Relaxed surfaces of Cu4NiGe (P-3m1)

Miller indices refer to the conventional cell with roughly a = 4.0 Å, c = 9.9 Å. A slab's termination, or an adsorbate's site, needn't be the most stable one. Unless it was free, the lattice is the bulk crystal's, which may come from another functional.

A (0001) slab (16 Cu, 4 Ge and 4 Ni atoms), relaxed in r2SCAN with the first 12 atoms held:
24
Lattice="4.0367 0 0 -2.0183 3.4959 0 0 0 33.1408" pbc="T T F"
Cu 0 0 12.042
Ge 0 2.331 13.02
Ni 2.018 1.165 13.619
Cu 0 0 14.551
Ni 0 2.331 15.482
Ge 2.018 1.165 16.082
Cu 0 0 17.059
Cu 0 2.331 17.998
Cu 2.018 1.165 18.646
Cu 0 0 19.545
Cu 0 2.331 20.445
Cu 2.018 1.165 21.093
Cu 0 0 7.269
Cu 0 2.331 8.032
Cu 2.018 1.165 8.555
Cu 0 0 9.589
Cu 0 2.331 10.498
Cu 2.018 1.165 11.063
Cu 0 0 22.062
Ge 0 2.331 23.009
Ni 2.018 1.165 23.577
Cu 0 0 24.661
Ni 0 2.331 25.396
Ge 2.018 1.165 25.996

A (0001) slab (32 Cu, 8 Ge and 8 Ni atoms), relaxed in r2SCAN with the first 26 atoms held:
48
Lattice="4.0367 0 0 0 6.9917 0 0 0 34.1185" pbc="T T F"
Cu 0 0 12.042
Cu 2.018 3.496 12.042
Ge 0 2.331 13.02
Ge 2.018 5.826 13.02
Ni 2.018 1.165 13.619
Ni 0 4.661 13.619
Cu 0 0 14.551
Cu 2.018 3.496 14.551
Ni 0 2.331 15.482
Ni 2.018 5.826 15.482
Ge 2.018 1.165 16.082
Ge 0 4.661 16.082
Cu 0 0 17.059
Cu 2.018 3.496 17.059
Cu 0 2.331 17.998
Cu 2.018 5.826 17.998
Cu 2.018 1.165 18.646
Cu 0 4.661 18.646
Cu 0 0 19.545
Cu 2.018 3.496 19.545
Cu 0 2.331 20.445
Cu 2.018 5.826 20.445
Cu 2.018 1.165 21.093
Cu 0 4.661 21.093
Cu 0 0 22.032
Cu 2.018 3.496 22.032
Cu 0 6.955 7.316
Cu 2.018 5.703 8.002
Cu 0 2.335 8.126
Cu 2.018 1.057 8.529
Cu 0 4.686 8.747
Cu 2.018 3.42 9.403
Cu 0 0.041 9.628
Cu 2.018 5.757 10.441
Cu 0 2.393 10.521
Cu 2.018 1.142 11.045
Cu 0 4.689 11.166
Ge 2.018 5.808 23.012
Ge 0 2.35 23.096
Ni 2.018 1.113 23.564
Ni 0 4.736 23.697
Cu 2.018 3.463 24.418
Cu 0 0.075 24.722
Ni 0 2.439 25.54
Ni 2.018 5.801 25.453
Ge 2.018 1.165 26.017
Ge 0 4.781 26.177
Cu 2.018 3.528 26.774

A (01-14) slab (48 Cu, 12 Ge and 12 Ni atoms), relaxed in r2SCAN with the first 24 atoms held:
72
Lattice="4.0367 0 0 0 17.1849 0 0 0 24.5186" pbc="T T F"
Cu 2.018 2.952 11.148
Ge 2.018 11.554 11.134
Cu 0 1.458 11.234
Cu 2.018 5.748 11.243
Cu 0 7.219 11.189
Cu 2.018 14.34 11.243
Ni 0 15.83 11.163
Cu 0 4.277 11.298
Cu 2.018 8.544 11.339
Cu 0 10.038 11.252
Ni 0 12.851 11.324
Ge 2.018 17.127 11.352
Ni 2.018 1.49 13.195
Cu 0 5.797 13.18
Cu 2.018 10.064 13.221
Ge 0 14.399 13.166
Cu 0 0 13.275
Cu 2.018 4.303 13.266
Cu 2.018 7.121 13.33
Cu 0 8.592 13.275
Cu 2.018 12.882 13.284
Ge 0 2.786 13.384
Cu 0 11.388 13.371
Ni 2.018 15.695 13.356
Ge 2.018 5.905 6.994
Ge 2.018 11.376 7.14
Cu 2.018 14.393 7.137
Cu 2.018 0.038 7.239
Cu 0 1.526 7.236
Cu 0 4.441 7.204
Cu 2.018 8.633 7.159
Cu 0 12.868 7.204
Cu 2.018 2.91 7.265
Ni 0 10.146 7.298
Cu 0 15.734 7.282
Ni 0 7.116 7.374
Cu 0 0.078 9.141
Cu 2.018 4.403 9.15
Ge 0 8.69 9.117
Ni 2.018 12.915 9.126
Cu 2.018 1.453 9.239
Cu 0 2.944 9.196
Cu 2.018 7.178 9.21
Cu 2.018 15.772 9.214
Ni 2.018 10.052 9.263
Cu 0 11.511 9.279
Ge 0 14.234 9.323
Cu 0 5.692 9.356
Ge 2.018 0.106 15.196
Cu 2.018 2.829 15.239
Cu 2.018 8.649 15.163
Ni 0 4.288 15.255
Cu 0 7.162 15.309
Cu 2.018 11.397 15.323
Cu 0 12.887 15.279
Cu 0 15.753 15.305
Ni 0 1.426 15.393
Ge 2.018 5.65 15.401
Cu 0 9.937 15.369
Cu 2.018 14.263 15.377
Ni 2.018 7.224 17.145
Ni 2.018 4.194 17.221
Cu 2.018 15.792 17.236
Cu 2.018 1.473 17.315
Cu 2.018 9.899 17.315
Cu 0 11.43 17.253
Cu 2.018 12.815 17.282
Cu 0 14.302 17.279
Ge 0 2.965 17.379
Cu 0 5.707 17.36
Cu 0 17.133 17.382
Ge 0 8.435 17.525

A (11-20) slab (48 Cu, 12 Ge and 12 Ni atoms), relaxed in r2SCAN with the first 24 atoms held:
72
Lattice="6.9917 0 0 0 9.9892 0 0 0 24.2317" pbc="T T F"
Cu 0 0 11.107
Ni 2.331 0.931 11.107
Ge 4.661 1.531 11.107
Cu 0 2.508 11.107
Cu 2.331 3.447 11.107
Cu 4.661 4.095 11.107
Cu 0 4.995 11.107
Cu 2.331 5.894 11.107
Cu 4.661 6.542 11.107
Cu 0 7.481 11.107
Ge 2.331 8.458 11.107
Ni 4.661 9.058 11.107
Cu 3.496 0 13.125
Ni 5.826 0.931 13.125
Ge 1.165 1.531 13.125
Cu 3.496 2.508 13.125
Cu 5.826 3.447 13.125
Cu 1.165 4.095 13.125
Cu 3.496 4.995 13.125
Cu 5.826 5.894 13.125
Cu 1.165 6.542 13.125
Cu 3.496 7.481 13.125
Ge 5.826 8.458 13.125
Ni 1.165 9.058 13.125
Ge 4.668 1.55 6.92
Ge 2.324 8.44 6.92
Cu 0 0 7.074
Cu 6.943 2.496 7.124
Cu 2.281 3.4 7.068
Cu 4.657 4.075 7.074
Cu 0 4.995 7.131
Cu 2.335 5.914 7.074
Cu 4.711 6.59 7.068
Cu 0.048 7.493 7.124
Ni 2.396 0.839 7.209
Ni 4.596 9.15 7.209
Ni 5.785 0.933 9.082
Ge 1.144 1.518 9.068
Cu 3.515 2.484 9.063
Cu 5.817 3.45 9.104
Cu 1.172 4.09 9.087
Cu 3.496 4.995 9.057
Cu 5.82 5.899 9.087
Cu 1.175 6.539 9.104
Cu 3.477 7.506 9.063
Ge 5.848 8.471 9.068
Ni 1.207 9.056 9.082
Cu 3.496 0 9.181
Cu 0 0 15.051
Ni 2.289 0.933 15.149
Cu 2.321 3.45 15.127
Cu 4.668 4.09 15.145
Cu 2.324 5.899 15.145
Cu 4.671 6.539 15.127
Ni 4.702 9.056 15.149
Ge 4.64 1.518 15.163
Cu 0.019 2.484 15.169
Cu 0 4.995 15.175
Cu 6.973 7.506 15.169
Ge 2.352 8.471 15.163
Ni 5.892 0.839 17.022
Ni 1.1 9.15 17.022
Cu 3.447 2.496 17.108
Cu 3.496 4.995 17.1
Cu 3.544 7.493 17.108
Cu 3.496 0 17.157
Cu 5.777 3.4 17.163
Cu 1.161 4.075 17.158
Cu 5.83 5.914 17.158
Cu 1.215 6.59 17.163
Ge 1.172 1.55 17.311
Ge 5.82 8.44 17.311

A (01-13) slab (40 Cu, 10 Ge and 10 Ni atoms), relaxed in r2SCAN with the first 22 atoms held:
60
Lattice="4.0367 0 0 -2.0183 14.4836 0 0 0 26.0432" pbc="T T F"
Ni 2.018 1.486 10.816
Ge 0 2.743 11.186
Cu 2.018 4.261 11.281
Cu 0 5.753 11.405
Cu 2.018 7.043 11.74
Cu 0 8.507 11.892
Cu 2.018 9.972 12.044
Cu 0 11.262 12.379
Cu 2.018 12.753 12.503
Ge 0 14.272 12.599
Ni 0 1.045 12.968
Cu 2.018 2.531 13.098
Ni 0 4.017 13.227
Ge 2.018 5.275 13.597
Cu 0 6.793 13.692
Cu 2.018 8.284 13.816
Cu 0 9.574 14.151
Cu 2.018 11.039 14.303
Cu 0 12.503 14.455
Cu 2.018 13.794 14.79
Cu 2.018 0.801 14.914
Ge 0 2.319 15.01
Cu 0 3.577 7.248
Cu 2.019 4.989 7.404
Cu 0 6.268 7.602
Cu 2.019 7.774 7.721
Ge 0 9.259 7.69
Ni 2.018 10.397 8.252
Cu 0 11.924 8.255
Ni 2.018 13.374 8.611
Ge 2.018 0.136 8.653
Cu 0 1.576 8.8
Cu 2.019 3.018 8.805
Cu 0.001 4.47 9.385
Cu 2.019 6.042 9.526
Cu 0.001 7.487 9.649
Cu 2.02 8.724 10.022
Cu 0.001 10.2 10.073
Ge 2.018 11.702 10.217
Ni 0 13.035 10.557
Cu 0 0.034 10.743
Ni 2.018 3.625 15.385
Cu 0 5.057 15.439
Ni 2.02 6.516 15.649
Ge 0.003 7.831 15.986
Cu 2.021 9.328 16.124
Cu 0.002 10.805 16.171
Cu 2.021 12.037 16.512
Cu 0.003 13.509 16.657
Cu 0.004 0.629 17.018
Cu 2.022 1.995 17.208
Cu 0.004 3.452 17.306
Ge 2.023 4.908 17.556
Ni 0.005 6.15 17.591
Cu 2.023 7.607 17.955
Ni 0.005 9.128 17.95
Ge 2.023 10.277 18.501
Cu 0.005 11.737 18.466
Cu 2.023 13.195 18.571
Cu 2.024 0.081 18.7

A (0001) slab (8 Cu, 2 Ge and 2 Ni atoms), relaxed in r2SCAN with the first 6 atoms held:
12
Lattice="4.0367 0 0 -2.0183 3.4959 0 0 0 23.1516" pbc="T T F"
Cu 0 0 5.984
Cu 0 2.331 6.749
Cu 2.018 1.165 7.321
Cu 0 0 8.306
Cu 0 2.331 9.206
Cu 2.018 1.165 9.853
Cu 0 0 10.796
Ge 0 2.331 11.78
Ni 2.018 1.165 12.332
Cu 0 0 13.397
Ni 0 2.331 14.146
Ge 2.018 1.165 14.767

A (0001) slab with H added as an adsorbate (24 Cu, 6 Ge, 1 H and 6 Ni atoms), relaxed in r2SCAN with the first 18 atoms held:
37
Lattice="0 6.9917 0 -6.055 3.4959 0 0 0 23.1516" pbc="T T F"
Ge -2.018 1.165 5.869
Ge -4.037 4.661 5.869
Ge 0 4.661 5.869
Ni -4.037 2.331 6.512
Ni 0 2.331 6.512
Ni -2.018 5.826 6.512
Cu 0 0 7.248
Cu -2.018 3.496 7.248
Cu -4.037 6.992 7.248
Ni -2.018 1.165 8.282
Ni -4.037 4.661 8.282
Ni 0 4.661 8.282
Ge -4.037 2.331 8.882
Ge 0 2.331 8.882
Ge -2.018 5.826 8.882
Cu 0 0 9.859
Cu -2.018 3.496 9.859
Cu -4.037 6.992 9.859
Cu -1.914 1.226 10.894
Cu -4.137 4.723 10.886
Cu -6.052 8.04 10.886
Cu -4.039 2.332 11.297
Cu -2.018 5.824 11.297
Cu -6.051 5.829 11.97
Cu -2.126 3.55 12.325
Cu -0.007 6.872 12.325
Cu -3.904 7.068 12.343
Cu -1.906 1.23 13.446
Cu -0.028 4.54 13.387
Cu -4.155 4.697 13.387
Cu -2.041 5.834 13.742
Cu -4.041 9.299 13.742
Cu -0.007 2.326 14.492
Cu -2.135 3.551 14.656
Cu -0.01 6.863 14.656
Cu -3.985 7.022 14.727
H -5.131 6.36 15.699

A (0001) slab with H added as an adsorbate (24 Cu, 6 Ge, 1 H and 6 Ni atoms), relaxed in r2SCAN with the first 18 atoms held:
37
Lattice="0 6.9917 0 -6.055 3.4959 0 0 0 23.1516" pbc="T T F"
Cu 0 0 5.984
Cu -2.018 3.496 5.984
Cu -4.037 6.992 5.984
Cu -4.037 2.331 6.749
Cu 0 2.331 6.749
Cu -2.018 5.826 6.749
Cu -2.018 1.165 7.321
Cu -4.037 4.661 7.321
Cu 0 4.661 7.321
Cu 0 0 8.306
Cu -2.018 3.496 8.306
Cu -4.037 6.992 8.306
Cu -4.037 2.331 9.206
Cu 0 2.331 9.206
Cu -2.018 5.826 9.206
Cu -2.018 1.165 9.853
Cu -4.037 4.661 9.853
Cu 0 4.661 9.853
Cu -0.002 0.012 10.789
Cu -2.01 3.491 10.799
Cu -4.048 6.987 10.789
Ge -4.045 2.336 11.789
Ge -2.028 5.831 11.789
Ge -6.044 5.82 11.857
Ni -0.011 4.67 12.32
Ni -2.032 8.162 12.32
Ni -4.029 4.657 12.368
Cu -0.019 0.018 13.38
Cu -1.974 3.47 13.392
Cu -4.062 6.999 13.38
Ni -4.042 2.341 14.171
Ni -2.031 5.826 14.171
Ni -0.008 2.335 14.33
Ge -3.978 4.627 14.804
Ge 0 4.713 14.762
Ge -2.063 8.131 14.762
H -5.37 5.431 15.661

A (0001) slab with Cl added as an adsorbate (1 Cl, 24 Cu, 6 Ge and 6 Ni atoms), relaxed in r2SCAN with the first 18 atoms held:
37
Lattice="0 6.9917 0 -6.055 3.4959 0 0 0 23.1516" pbc="T T F"
Ge -2.018 1.165 5.869
Ge -4.037 4.661 5.869
Ge 0 4.661 5.869
Ni -4.037 2.331 6.512
Ni 0 2.331 6.512
Ni -2.018 5.826 6.512
Cu 0 0 7.248
Cu -2.018 3.496 7.248
Cu -4.037 6.992 7.248
Ni -2.018 1.165 8.282
Ni -4.037 4.661 8.282
Ni 0 4.661 8.282
Ge -4.037 2.331 8.882
Ge 0 2.331 8.882
Ge -2.018 5.826 8.882
Cu 0 0 9.859
Cu -2.018 3.496 9.859
Cu -4.037 6.992 9.859
Cu -1.894 1.234 10.89
Cu 0 4.503 10.913
Cu -4.161 4.73 10.89
Cu -2.01 5.827 11.281
Cu -4.045 9.323 11.281
Cu 0 2.315 12.087
Cu -2.137 3.559 12.321
Cu -3.918 7.054 12.321
Cu 0 6.821 12.396
Cu -1.914 1.236 13.39
Cu -4.141 4.732 13.39
Cu 0 4.491 13.466
Cu -2.008 5.822 13.72
Cu -4.047 9.317 13.72
Cu 0 2.31 14.582
Cu -2.137 3.556 14.654
Cu -3.918 7.052 14.654
Cu 0 6.753 14.809
Cl 0 1.187 16.533

A (0001) slab with Cl added as an adsorbate (1 Cl, 24 Cu, 6 Ge and 6 Ni atoms), relaxed in r2SCAN with the first 18 atoms held:
37
Lattice="0 6.9917 0 -6.055 3.4959 0 0 0 23.1516" pbc="T T F"
Ge -2.018 1.165 5.869
Ge -4.037 4.661 5.869
Ge 0 4.661 5.869
Ni -4.037 2.331 6.512
Ni 0 2.331 6.512
Ni -2.018 5.826 6.512
Cu 0 0 7.248
Cu -2.018 3.496 7.248
Cu -4.037 6.992 7.248
Ni -2.018 1.165 8.282
Ni -4.037 4.661 8.282
Ni 0 4.661 8.282
Ge -4.037 2.331 8.882
Ge 0 2.331 8.882
Ge -2.018 5.826 8.882
Cu 0 0 9.859
Cu -2.018 3.496 9.859
Cu -4.037 6.992 9.859
Cu -2.013 1.162 10.78
Cu -4.04 4.661 10.845
Cu -0.001 4.664 10.845
Cu -4.01 2.315 11.41
Cu -0.019 2.328 11.408
Cu -2.026 5.844 11.408
Cu -6.007 3.468 12.315
Cu -2.03 3.518 12.374
Cu -4.061 6.991 12.374
Cu -1.966 1.135 13.212
Cu -4.056 4.699 13.353
Cu -0.043 4.659 13.353
Cu -4.058 2.343 13.829
Cu -2.038 5.797 13.874
Cu -6.039 5.858 13.874
Cu -0.054 0.031 14.637
Cu -2.038 3.437 14.76
Cu -3.996 7.038 14.76
Cl -3.31 1.911 16.126

A (0001) slab with Cl added as an adsorbate (1 Cl, 24 Cu, 6 Ge and 6 Ni atoms), relaxed in r2SCAN with the first 18 atoms held:
37
Lattice="0 6.9917 0 -6.055 3.4959 0 0 0 23.1516" pbc="T T F"
Ge -2.018 1.165 5.869
Ge -4.037 4.661 5.869
Ge 0 4.661 5.869
Ni -4.037 2.331 6.512
Ni 0 2.331 6.512
Ni -2.018 5.826 6.512
Cu 0 0 7.248
Cu -2.018 3.496 7.248
Cu -4.037 6.992 7.248
Ni -2.018 1.165 8.282
Ni -4.037 4.661 8.282
Ni 0 4.661 8.282
Ge -4.037 2.331 8.882
Ge 0 2.331 8.882
Ge -2.018 5.826 8.882
Cu 0 0 9.859
Cu -2.018 3.496 9.859
Cu -4.037 6.992 9.859
Cu -4.023 4.653 10.838
Cu 0 4.677 10.838
Cu -2.032 8.149 10.838
Cu 0 2.331 11.341
Cu -4.037 2.331 11.436
Cu -2.018 5.826 11.436
Cu 0 0.029 12.356
Cu -1.993 3.481 12.356
Cu -4.062 6.977 12.356
Cu -3.971 4.623 13.324
Cu 0 4.737 13.324
Cu -2.084 8.119 13.324
Cu 0 2.331 13.711
Cu -4.037 2.331 13.92
Cu -2.018 5.826 13.92
Cu 0 0.075 14.727
Cu -1.953 3.458 14.727
Cu -4.102 6.954 14.727
Cl 0 2.331 16.093

A (0001) slab with Cl added as an adsorbate (1 Cl, 24 Cu, 6 Ge and 6 Ni atoms), relaxed in r2SCAN with the first 18 atoms held:
37
Lattice="0 6.9917 0 -6.055 3.4959 0 0 0 23.1516" pbc="T T F"
Ge -2.018 1.165 5.869
Ge -4.037 4.661 5.869
Ge 0 4.661 5.869
Ni -4.037 2.331 6.512
Ni 0 2.331 6.512
Ni -2.018 5.826 6.512
Cu 0 0 7.248
Cu -2.018 3.496 7.248
Cu -4.037 6.992 7.248
Ni -2.018 1.165 8.282
Ni -4.037 4.661 8.282
Ni 0 4.661 8.282
Ge -4.037 2.331 8.882
Ge 0 2.331 8.882
Ge -2.018 5.826 8.882
Cu 0 0 9.859
Cu -2.018 3.496 9.859
Cu -4.037 6.992 9.859
Cu -2.027 1.171 10.838
Cu -4.028 4.666 10.838
Cu 0 4.651 10.838
Cu -4.052 2.339 11.406
Cu 0 2.313 11.406
Cu -2.003 5.835 11.406
Cu -2.018 3.496 12.332
Cu -4.037 6.992 12.332
Cu 0 0 12.405
Cu -2.034 1.174 13.339
Cu 0 4.644 13.339
Cu -4.021 4.67 13.339
Cu -4.053 2.34 13.854
Cu 0 2.312 13.854
Cu -2.002 5.836 13.854
Cu -2.018 3.496 14.663
Cu -4.037 6.992 14.663
Cu 0 0 14.797
Cl 0 0 16.896

A (0001) slab (24 Cu, 6 Ge and 6 Ni atoms), relaxed in r2SCAN with the first 18 atoms held:
36
Lattice="0 6.9917 0 -6.055 3.4959 0 0 0 23.1516" pbc="T T F"
Ge -2.018 1.165 5.869
Ge -4.037 4.661 5.869
Ge 0 4.661 5.869
Ni -4.037 2.331 6.512
Ni 0 2.331 6.512
Ni -2.018 5.826 6.512
Cu 0 0 7.248
Cu -2.018 3.496 7.248
Cu -4.037 6.992 7.248
Ni -2.018 1.165 8.282
Ni -4.037 4.661 8.282
Ni 0 4.661 8.282
Ge -4.037 2.331 8.882
Ge 0 2.331 8.882
Ge -2.018 5.826 8.882
Cu 0 0 9.859
Cu -2.018 3.496 9.859
Cu -4.037 6.992 9.859
Cu -2.013 1.168 10.844
Cu -4.042 4.664 10.844
Cu 0 4.655 10.843
Cu -4.037 2.33 11.396
Cu 0 2.331 11.44
Cu -2.018 5.826 11.396
Cu -2.028 3.501 12.325
Cu -4.027 6.997 12.325
Cu 0 6.981 12.325
Cu -2.009 1.17 13.349
Cu -4.046 4.666 13.349
Cu 0 4.65 13.349
Cu -4.037 2.33 13.856
Cu 0 2.33 13.908
Cu -2.018 5.826 13.856
Cu -2.027 3.5 14.644
Cu -4.028 6.996 14.644
Cu 0 6.982 14.644
